Relaxed structures from a DFT study of interstitial O at the asymmetric 35.4° grain boundary (1 -4 1)/(-11 -4 5) (Σ27) in bcc Mo

They can include metastable forms and reference structures, such as a clean host or a free molecule. Learned potentials proposed many of the starting structures, and made any amorphous part.

The boundary with its guests taken out again (Mo248), relaxed in r2SCAN:
248
Lattice="10.4499 0 -0.0055 0.475 12.0915 -0.0086 -3.348 1.5396 31.1949" pbc="T T T"
Mo 3.083 3.486 0.348
Mo 8.308 3.486 0.348
Mo 4.988 7.49 0.377
Mo 10.213 7.49 0.377
Mo 1.659 11.53 0.369
Mo 6.884 11.53 0.369
Mo 0.234 2.37 1.081
Mo 5.459 2.37 1.081
Mo 2.136 6.378 1.131
Mo 7.361 6.378 1.131
Mo 4.036 10.396 1.126
Mo 9.261 10.396 1.126
Mo 2.609 1.242 1.821
Mo 7.834 1.242 1.822
Mo 4.507 5.269 1.869
Mo 9.732 5.269 1.869
Mo 1.187 9.275 1.885
Mo 6.412 9.275 1.885
Mo 1.661 4.162 2.624
Mo 6.886 4.162 2.624
Mo 3.558 8.151 2.648
Mo 8.783 8.151 2.648
Mo 0.241 12.201 2.574
Mo 5.466 12.201 2.574
Mo 4.02 3.055 3.305
Mo 9.245 3.055 3.306
Mo 2.605 11.068 3.313
Mo 7.83 11.068 3.312
Mo 0.702 7.045 3.384
Mo 5.927 7.045 3.384
Mo 1.18 1.933 3.99
Mo 6.405 1.933 3.989
Mo 3.08 5.93 4.148
Mo 8.306 5.93 4.149
Mo 4.981 9.947 4.09
Mo 10.206 9.948 4.091
Mo 3.569 0.787 4.706
Mo 8.794 0.788 4.706
Mo 0.2 4.838 4.858
Mo 5.425 4.838 4.858
Mo 2.129 8.822 4.865
Mo 7.354 8.822 4.865
Mo 1.211 11.742 5.505
Mo 6.435 11.742 5.505
Mo 2.549 3.807 5.714
Mo 7.775 3.808 5.717
Mo 4.516 7.699 5.657
Mo 9.741 7.7 5.657
Mo -0.358 2.619 6.171
Mo 4.867 2.619 6.17
Mo 3.556 10.64 6.256
Mo 8.78 10.64 6.256
Mo 1.606 6.575 6.387
Mo 6.829 6.574 6.387
Mo 2.166 1.542 6.747
Mo 7.39 1.542 6.745
Mo 0.717 9.549 7.058
Mo 5.94 9.549 7.057
Mo 4.159 5.373 7.295
Mo 9.382 5.374 7.295
Mo -0.124 12.452 7.584
Mo 5.102 12.452 7.583
Mo 2.977 8.141 7.754
Mo 8.2 8.142 7.753
Mo 0.709 2.844 8.557
Mo 5.932 2.846 8.555
Mo 2.417 12.146 8.674
Mo 7.643 12.147 8.674
Mo 3.299 3.028 8.903
Mo 8.524 3.029 8.902
Mo 0.238 7.584 8.872
Mo 5.463 7.584 8.872
Mo 1.757 5.359 8.959
Mo 6.982 5.358 8.958
Mo 4.09 10.075 9.003
Mo 9.315 10.075 9.003
Mo -0.753 0.766 10.01
Mo 4.471 0.766 10.009
Mo 1.167 10.441 10.066
Mo 6.392 10.441 10.065
Mo 4.038 5.831 10.302
Mo 9.263 5.831 10.303
Mo 2.6 8.135 10.34
Mo 7.825 8.135 10.34
Mo 0.23 3.609 10.861
Mo 5.456 3.609 10.861
Mo 1.649 1.266 11.056
Mo 6.874 1.266 11.056
Mo 3.52 11.008 11.378
Mo 8.745 11.008 11.378
Mo -0.244 8.661 11.528
Mo 4.981 8.66 11.528
Mo 1.176 6.376 11.689
Mo 6.401 6.376 11.689
Mo 2.613 4.106 11.904
Mo 7.838 4.107 11.904
Mo -1.227 1.805 12.299
Mo 3.998 1.805 12.292
Mo 0.686 11.517 12.56
Mo 5.911 11.517 12.559
Mo 2.117 9.203 12.774
Mo 7.342 9.204 12.774
Mo 3.552 6.893 12.97
Mo 8.777 6.893 12.97
Mo -0.257 4.636 13.199
Mo 4.967 4.636 13.199
Mo 1.173 2.295 13.495
Mo 6.397 2.295 13.496
Mo 3.065 12.06 13.775
Mo 8.29 12.06 13.775
Mo -0.729 9.717 14.022
Mo 4.495 9.717 14.022
Mo 0.698 7.427 14.235
Mo 5.922 7.427 14.235
Mo 2.116 5.132 14.442
Mo 7.34 5.132 14.442
Mo 3.542 2.84 14.707
Mo 8.767 2.84 14.708
Mo 0.212 12.588 14.981
Mo 5.437 12.588 14.981
Mo 1.643 10.259 15.252
Mo 6.868 10.259 15.252
Mo 3.066 7.945 15.48
Mo 8.291 7.945 15.48
Mo -0.731 5.664 15.714
Mo 4.494 5.664 15.714
Mo 0.693 3.351 15.943
Mo 5.918 3.351 15.942
Mo 2.124 1.022 16.213
Mo 7.349 1.022 16.213
Mo -1.206 10.77 16.487
Mo 4.019 10.77 16.487
Mo 0.22 8.478 16.752
Mo 5.445 8.478 16.752
Mo 1.638 6.183 16.959
Mo 6.863 6.183 16.959
Mo 3.065 3.893 17.172
Mo 8.29 3.893 17.172
Mo -0.729 1.55 17.419
Mo 4.496 1.55 17.419
Mo 1.163 11.315 17.699
Mo 6.388 11.314 17.699
Mo 2.593 8.974 17.995
Mo 7.818 8.973 17.995
Mo -1.216 6.716 18.224
Mo 4.009 6.717 18.224
Mo 0.219 4.406 18.42
Mo 5.443 4.406 18.421
Mo 1.65 2.093 18.635
Mo 6.875 2.093 18.635
Mo 3.562 11.805 18.902
Mo 8.787 11.805 18.895
Mo -0.277 9.503 19.29
Mo 4.948 9.503 19.291
Mo 1.159 7.233 19.505
Mo 6.384 7.233 19.505
Mo 2.58 4.949 19.666
Mo 7.804 4.948 19.666
Mo -1.184 2.602 19.816
Mo 4.04 2.601 19.816
Mo 0.686 12.344 20.138
Mo 5.911 12.344 20.138
Mo 2.104 10.001 20.333
Mo 7.33 10.001 20.333
Mo -0.265 5.475 20.855
Mo 4.961 5.475 20.854
Mo -1.703 7.778 20.892
Mo 3.523 7.779 20.892
Mo 1.169 3.168 21.129
Mo 6.393 3.169 21.128
Mo 3.09 12.844 21.185
Mo 8.314 12.844 21.184
Mo -1.754 3.535 22.191
Mo 3.471 3.535 22.191
Mo 0.578 8.252 22.236
Mo 5.804 8.251 22.236
Mo 2.097 6.026 22.322
Mo 7.322 6.025 22.322
Mo -0.963 10.581 22.292
Mo 4.261 10.581 22.291
Mo -0.082 1.462 22.52
Mo 5.144 1.464 22.521
Mo 1.628 10.764 22.639
Mo 6.852 10.765 22.638
Mo -0.64 5.467 23.441
Mo 4.584 5.468 23.44
Mo 2.934 13.25 23.602
Mo 8.159 13.249 23.602
Mo -1.821 8.235 23.899
Mo 3.402 8.237 23.899
Mo 1.62 4.061 24.137
Mo 6.843 4.06 24.136
Mo 0.17 12.068 24.449
Mo 5.394 12.068 24.448
Mo 0.731 7.035 24.807
Mo 5.955 7.035 24.808
Mo -1.22 2.97 24.938
Mo 4.005 2.97 24.938
Mo 2.693 10.99 25.024
Mo 7.918 10.99 25.024
Mo -2.181 5.91 25.537
Mo 3.044 5.91 25.537
Mo -0.214 9.802 25.478
Mo 5.011 9.802 25.48
Mo 1.125 1.868 25.689
Mo 6.35 1.868 25.689
Mo 0.207 4.787 26.329
Mo 5.432 4.788 26.329
Mo 2.135 8.772 26.336
Mo 7.36 8.772 26.336
Mo -1.233 12.822 26.488
Mo 3.992 12.822 26.488
Mo -0.745 7.68 27.045
Mo 4.48 7.68 27.046
Mo -2.645 3.662 27.104
Mo 2.58 3.662 27.104
Mo 1.155 11.677 27.205
Mo 6.38 11.677 27.205
Mo 1.633 6.565 27.811
Mo 6.858 6.565 27.811
Mo -0.27 2.542 27.882
Mo 4.955 2.542 27.882
Mo -1.684 10.554 27.888
Mo 3.541 10.555 27.889
Mo -1.223 5.459 28.546
Mo 4.002 5.459 28.547
Mo 0.674 9.448 28.57
Mo 5.899 9.448 28.571
Mo 2.57 13.5 28.611
Mo 7.795 13.5 28.611
Mo 1.149 4.335 29.309
Mo 6.374 4.335 29.309
Mo -2.171 8.341 29.325
Mo 3.054 8.341 29.325
Mo -0.274 12.367 29.373
Mo 4.951 12.367 29.373
Mo -1.7 3.214 30.068
Mo 3.525 3.214 30.068
Mo 0.199 7.232 30.063
Mo 5.424 7.232 30.063
Mo 2.101 11.24 30.113
Mo 7.326 11.24 30.113
Mo 0.676 2.08 30.825
Mo 5.901 2.08 30.825
Mo -2.652 6.12 30.817
Mo 2.573 6.12 30.817
Mo -0.748 10.124 30.846
Mo 4.477 10.124 30.846
